Relaxed point defects in Cs2Sb2S3Te (P-1)

Each is one defect in a periodic cell, named by the atoms that it adds and removes. Nearby atoms may have rearranged, and its site needn't be the most stable one. Unless it was free, the lattice is the bulk crystal's, which may come from another functional.

Sn in place of one Sb atom (Cs12S18Sb11SnTe6, charge +3), loosely relaxed in r2SCAN+rVV10:
48
Lattice="8.6506 -7.0327 0.0276 3.849 -3.3553 -12.031 11.4451 6.5485 -0.0176" pbc="T T T"
Cs 16.805 1.899 -11.397
Cs 19.007 -4.789 -11.338
Cs 12.065 -4.523 -11.32
S 18.436 -1.229 -11.165
S 13.476 -7.883 -10.897
S 11.653 -0.989 -10.935
Sb 9.061 -6.816 -10.451
Sb 15.57 -7.056 -10.167
Sb 13.777 -0.194 -10.222
S 8.577 -4.404 -10.098
S 13.452 2.168 -9.779
S 15.096 -4.662 -9.528
Cs 16.8 -1.776 -7.953
Cs 11.741 -8.577 -7.88
Cs 10.012 -1.439 -7.913
S 19.955 -0.555 -7.885
Te 16.757 2.025 -7.771
Sb 8.057 -4.746 -7.662
S 13.353 -0.751 -7.681
Te 11.842 -4.766 -7.568
Te 10.345 2.25 -7.582
S 6.367 -0.484 -7.496
Sb 14.717 -5.19 -7.138
Sb 13.027 1.587 -7.112
Sn 10.401 -4.875 -5.172
Sb 9.425 1.169 -4.938
Sb 16.348 1.156 -4.945
S 4.13 -3.186 -4.463
S 17.402 -3.565 -4.397
Cs 11.991 4.468 -4.366
Te 7.79 -5.671 -4.32
Te 12.108 0.824 -4.294
Cs 14.108 -2.331 -4.189
Cs 7.211 -1.814 -4.178
S 10.748 -2.789 -4.013
Te 12.049 -6.614 -3.745
S 15.585 0.544 -2.413
S 8.697 0.693 -2.267
Sb 14.969 2.856 -1.923
Sb 8.321 3.066 -1.901
S 10.749 -6.041 -1.783
Sb 10.166 -3.579 -1.645
S 5.573 -2.671 -1.135
S 10.379 3.983 -1.135
S 12.204 -2.735 -0.676
Cs 18.541 0.491 -0.676
Cs 5.373 1.084 -0.682
Cs 11.781 0.795 -0.628

Sn in place of one Sb atom (Cs12S18Sb11SnTe6, charge +2, atomic moments summing to 0.6 μB), loosely relaxed in r2SCAN+rVV10:
48
Lattice="8.6506 -7.0327 0.0276 3.849 -3.3553 -12.031 11.4451 6.5485 -0.0176" pbc="T T T"
Cs 5.401 -4.552 -11.351
Cs 18.882 -4.791 -11.326
Cs 12.137 -4.606 -11.258
S 13.455 -7.926 -10.966
S 18.352 -1.181 -11.005
S 11.711 -0.983 -10.944
Sb 15.644 -7.249 -10.414
Sb 8.991 -6.799 -10.306
Sb 13.784 -0.059 -10.168
S 8.593 -4.385 -9.941
S 13.341 2.292 -9.777
S 15.413 -4.851 -9.735
Cs 16.725 -1.763 -7.869
Cs 10.153 -1.569 -7.925
Cs 11.86 -8.412 -7.849
S 6.613 -0.737 -7.731
S 19.949 -0.546 -7.745
Te 16.666 1.976 -7.71
S 13.358 -0.519 -7.616
Te 10.127 2.165 -7.628
Te 12.497 -4.587 -7.499
Sb 7.977 -4.741 -7.433
Sb 15.292 -5.432 -7.311
Sb 12.852 1.791 -7.083
Sn 10.474 -4.902 -5.485
Sb 16.171 1.028 -4.85
Sb 9.318 1.22 -4.848
S 4 -3.248 -4.413
Te 7.527 -5.595 -4.317
S 17.377 -3.493 -4.329
Te 12.032 0.886 -4.304
Cs 11.949 4.642 -4.279
Cs 13.987 -2.384 -4.246
Cs 7.061 -1.809 -4.172
S 10.62 -2.83 -4.15
Te 12.178 -6.461 -3.893
S 15.415 0.542 -2.282
S 8.661 0.745 -2.22
S 10.701 -6.098 -2.011
Sb 14.947 2.908 -1.894
Sb 10.103 -3.639 -1.831
Sb 8.311 3.131 -1.813
S 5.572 -2.697 -1.079
S 10.407 3.997 -1.093
S 12.18 -2.837 -0.901
Cs 18.438 0.534 -0.687
Cs 5.358 0.953 -0.744
Cs 11.778 0.793 -0.61
